Relaxed structures: CaHOF

Films of CaHOF were cut with (010) or (100) faces. Each has the bulk's composition, and bare surfaces. Indices refer to the conventional cell of the ordered crystal (Pmn21). The in-plane lattice was held at the bulk's, and all atoms relaxed.

CaHOF (Pmn21), relaxed in HSE06 (our DFT code):
{"group": "Pmn2_1", "cell": {"a": 3.546, "b": 5.608, "c": 4.947}, "sites": [["Ca", "2a", 0, 0.2449, 0.0003], ["F", "2a", 0, 0.5985, 0.2497], ["H", "2a", 0, 0.7811, 0.9309], ["O", "2a", 0, 0.8815, 0.7719]]}

CaHOF (Pmn21), relaxed in PBEsol (our DFT code):
{"group": "Pmn2_1", "cell": {"a": 3.518, "b": 5.563, "c": 4.872}, "sites": [["Ca", "2a", 0, 0.2429, 0.9986], ["F", "2a", 0, 0.6017, 0.2423], ["H", "2a", 0, 0.7756, 0.9385], ["O", "2a", 0, 0.8783, 0.7734]]}

CaHOF (Pmn21), relaxed in r2SCAN+rVV10 (our DFT code):
{"group": "Pmn2_1", "cell": {"a": 3.519, "b": 5.561, "c": 4.894}, "sites": [["Ca", "2a", 0, 0.2455, 0.9975], ["F", "2a", 0, 0.597, 0.2483], ["H", "2a", 0, 0.7789, 0.9344], ["O", "2a", 0, 0.8799, 0.7725]]}

CaHOF (Pmn21), relaxed in LDA (CP2K):
{"group": "Pmn2_1", "cell": {"a": 3.492, "b": 5.515, "c": 4.783}, "sites": [["Ca", "2a", 0, 0.2415, 0.9963], ["F", "2a", 0, 0.603, 0.2365], ["H", "2a", 0, 0.7705, 0.9447], ["O", "2a", 0, 0.8747, 0.7753]]}

The (010) surface of CaHOF (Pmn21), 11.1 Å film, relaxed in HSE06 (our DFT code):
16
Lattice="4.9466 0 0 0 3.546 0 0 0 22.9944" pbc="T T F"
F 1.318 0 6.583
H 4.644 0 7.393
Ca 2.396 1.773 7.406
O 3.856 0 7.962
O 1.341 1.773 9.426
Ca 4.915 0 10.046
H 2.117 1.773 10.004
F 3.679 1.773 10.937
F 1.206 0 12.058
Ca 2.442 1.773 12.949
H 4.59 0 12.99
O 3.814 0 13.568
O 1.383 1.773 15.032
Ca 4.869 0 15.589
H 2.171 1.773 15.602
F 3.791 1.773 16.412

The (010) surface of CaHOF (Pmn21), 11.1 Å film, relaxed in PBEsol (our DFT code):
16
Lattice="4.872 0 0 0 3.5185 0 0 0 22.9944" pbc="T T F"
F 1.255 0 6.631
H 4.614 0 7.406
Ca 2.356 1.759 7.447
O 3.8 0 7.977
O 1.326 1.759 9.454
Ca 4.832 0 10.045
H 2.121 1.759 10.04
F 3.595 1.759 10.933
F 1.159 0 12.062
Ca 2.396 1.759 12.949
H 4.557 0 12.954
O 3.762 0 13.54
O 1.364 1.759 15.018
Ca 4.792 0 15.548
H 2.178 1.759 15.588
F 3.691 1.759 16.363

The (010) surface of CaHOF (Pmn21), 11.1 Å film, relaxed in r2SCAN (our DFT code):
16
Lattice="4.9232 0 0 0 3.533 0 0 0 22.9944" pbc="T T F"
F 1.295 0 6.598
H 4.632 0 7.417
Ca 2.382 1.767 7.417
O 3.835 0 7.98
O 1.337 1.767 9.435
H 2.115 1.767 10.015
Ca 4.886 0 10.058
F 3.668 1.767 10.955
F 1.207 0 12.04
Ca 2.424 1.767 12.937
H 4.577 0 12.979
O 3.799 0 13.559
O 1.374 1.767 15.014
Ca 4.844 0 15.578
H 2.17 1.767 15.578
F 3.757 1.767 16.396

The (010) surface of CaHOF (Pmn21), 11.1 Å film, relaxed in r2SCAN+rVV10 (our DFT code):
16
Lattice="4.8943 0 0 0 3.5191 0 0 0 22.9944" pbc="T T F"
F 1.274 0 6.606
H 4.612 0 7.426
Ca 2.366 1.76 7.424
O 3.813 0 7.989
O 1.333 1.76 9.443
H 2.113 1.76 10.022
Ca 4.853 0 10.062
F 3.645 1.76 10.96
F 1.197 0 12.034
Ca 2.406 1.76 12.932
H 4.56 0 12.972
O 3.781 0 13.552
O 1.366 1.76 15.005
Ca 4.813 0 15.57
H 2.164 1.76 15.569
F 3.722 1.76 16.389

The (010) surface of CaHOF (Pmn21), 11.1 Å film, relaxed in LDA (CP2K):
16
Lattice="4.7835 0 0 0 3.4923 0 0 0 22.9944" pbc="T T F"
F 1.188 0 6.697
H 4.56 0 7.427
Ca 2.32 1.746 7.481
O 3.733 0 7.997
O 1.311 1.746 9.485
Ca 4.736 0 10.053
H 2.112 1.746 10.074
F 3.506 1.746 10.935
F 1.114 0 12.06
H 4.504 0 12.92
Ca 2.345 1.746 12.941
O 3.703 0 13.509
O 1.341 1.746 14.998
Ca 4.712 0 15.513
H 2.169 1.746 15.567
F 3.579 1.746 16.297

The (100) surface of CaHOF (Pmn21), 10.6 Å film, relaxed in HSE06 (our DFT code):
24
Lattice="5.6079 0 0 0 4.9466 0 0 0 21.7957" pbc="T T F"
H 4.426 4.582 6.218
F 3.17 1.207 6.485
O 5.074 3.914 6.465
Ca 1.397 4.931 6.754
Ca 4.241 2.474 8.055
O 0.66 1.361 8.341
H 1.236 2.133 8.419
F 2.253 3.683 8.35
F 3.344 1.232 9.929
O 4.959 3.812 9.915
H 4.394 4.594 9.851
Ca 1.371 0.002 10.154
Ca 4.237 2.475 11.642
O 0.649 1.339 11.881
H 1.214 2.121 11.945
F 2.264 3.706 11.866
F 3.355 1.21 13.446
H 4.372 4.607 13.377
O 4.948 3.834 13.454
Ca 1.367 0 13.741
Ca 4.211 2.458 15.042
O 0.534 1.44 15.33
F 2.438 3.68 15.311
H 1.182 2.109 15.577

The (100) surface of CaHOF (Pmn21), 10.6 Å film, relaxed in PBEsol (our DFT code):
24
Lattice="5.5628 0 0 0 4.872 0 0 0 21.7957" pbc="T T F"
H 4.348 4.622 6.354
F 3.168 1.168 6.511
O 4.992 3.901 6.53
Ca 1.399 4.815 6.777
Ca 4.233 2.423 8.081
O 0.687 1.331 8.345
H 1.282 2.113 8.423
F 2.23 3.58 8.382
F 3.341 1.169 9.93
O 4.906 3.753 9.928
H 4.333 4.553 9.864
Ca 1.353 4.858 10.157
Ca 4.21 2.422 11.639
O 0.657 1.317 11.868
H 1.23 2.117 11.932
F 2.221 3.605 11.866
F 3.332 1.144 13.414
H 4.281 4.549 13.372
O 4.876 3.767 13.45
Ca 1.33 4.859 13.715
Ca 4.164 2.379 15.019
O 0.571 1.465 15.265
F 2.394 3.604 15.285
H 1.215 2.186 15.442

The (100) surface of CaHOF (Pmn21), 10.6 Å film, relaxed in r2SCAN (our DFT code):
24
Lattice="5.5818 0 0 0 4.9232 0 0 0 21.7957" pbc="T T F"
H 4.373 4.626 6.29
F 3.136 1.227 6.495
O 5.007 3.929 6.504
Ca 1.402 4.868 6.757
Ca 4.223 2.448 8.073
O 0.666 1.337 8.338
H 1.25 2.106 8.427
F 2.253 3.654 8.376
H 4.373 4.574 9.844
F 3.323 1.222 9.921
O 4.935 3.787 9.921
Ca 1.371 4.91 10.154
Ca 4.211 2.449 11.641
O 0.647 1.325 11.875
F 2.259 3.683 11.874
H 1.209 2.112 11.951
F 3.329 1.192 13.419
H 4.332 4.567 13.369
O 4.916 3.799 13.457
Ca 1.359 4.91 13.723
Ca 4.179 2.407 15.039
O 0.574 1.468 15.291
F 2.446 3.688 15.301
H 1.209 2.165 15.505

The (100) surface of CaHOF (Pmn21), 10.6 Å film, relaxed in r2SCAN+rVV10 (our DFT code):
24
Lattice="5.5611 0 0 0 4.8943 0 0 0 21.7957" pbc="T T F"
H 4.335 4.627 6.31
F 3.103 1.234 6.497
O 4.962 3.922 6.523
Ca 1.394 4.821 6.766
Ca 4.203 2.426 8.082
O 0.663 1.324 8.346
H 1.25 2.091 8.439
F 2.241 3.622 8.394
H 4.35 4.552 9.842
F 3.309 1.206 9.92
O 4.911 3.764 9.921
Ca 1.364 4.874 10.159
Ca 4.197 2.427 11.637
O 0.65 1.316 11.874
F 2.252 3.653 11.876
H 1.212 2.105 11.954
F 3.32 1.175 13.401
O 4.898 3.771 13.45
H 4.311 4.538 13.357
Ca 1.359 4.873 13.714
Ca 4.167 2.374 15.029
O 0.599 1.474 15.273
F 2.458 3.681 15.298
H 1.226 2.18 15.486

The (100) surface of CaHOF (Pmn21), 10.6 Å film, relaxed in LDA (CP2K):
24
Lattice="5.514 0 0 0 4.7835 0 0 0 21.7957" pbc="T T F"
H 4.255 4.605 6.431
F 3.139 1.139 6.542
O 4.896 3.869 6.594
Ca 1.377 4.692 6.78
Ca 4.204 2.364 8.115
O 0.704 1.305 8.353
H 1.307 2.089 8.436
F 2.203 3.48 8.409
F 3.323 1.113 9.93
O 4.843 3.688 9.94
H 4.267 4.495 9.874
Ca 1.335 4.753 10.155
Ca 4.179 2.361 11.641
O 0.671 1.296 11.856
H 1.247 2.103 11.921
F 2.191 3.505 11.866
F 3.311 1.088 13.386
O 4.81 3.697 13.443
H 4.208 4.481 13.359
Ca 1.31 4.755 13.681
Ca 4.137 2.3 15.016
O 0.618 1.477 15.202
F 2.375 3.53 15.254
H 1.26 2.213 15.364
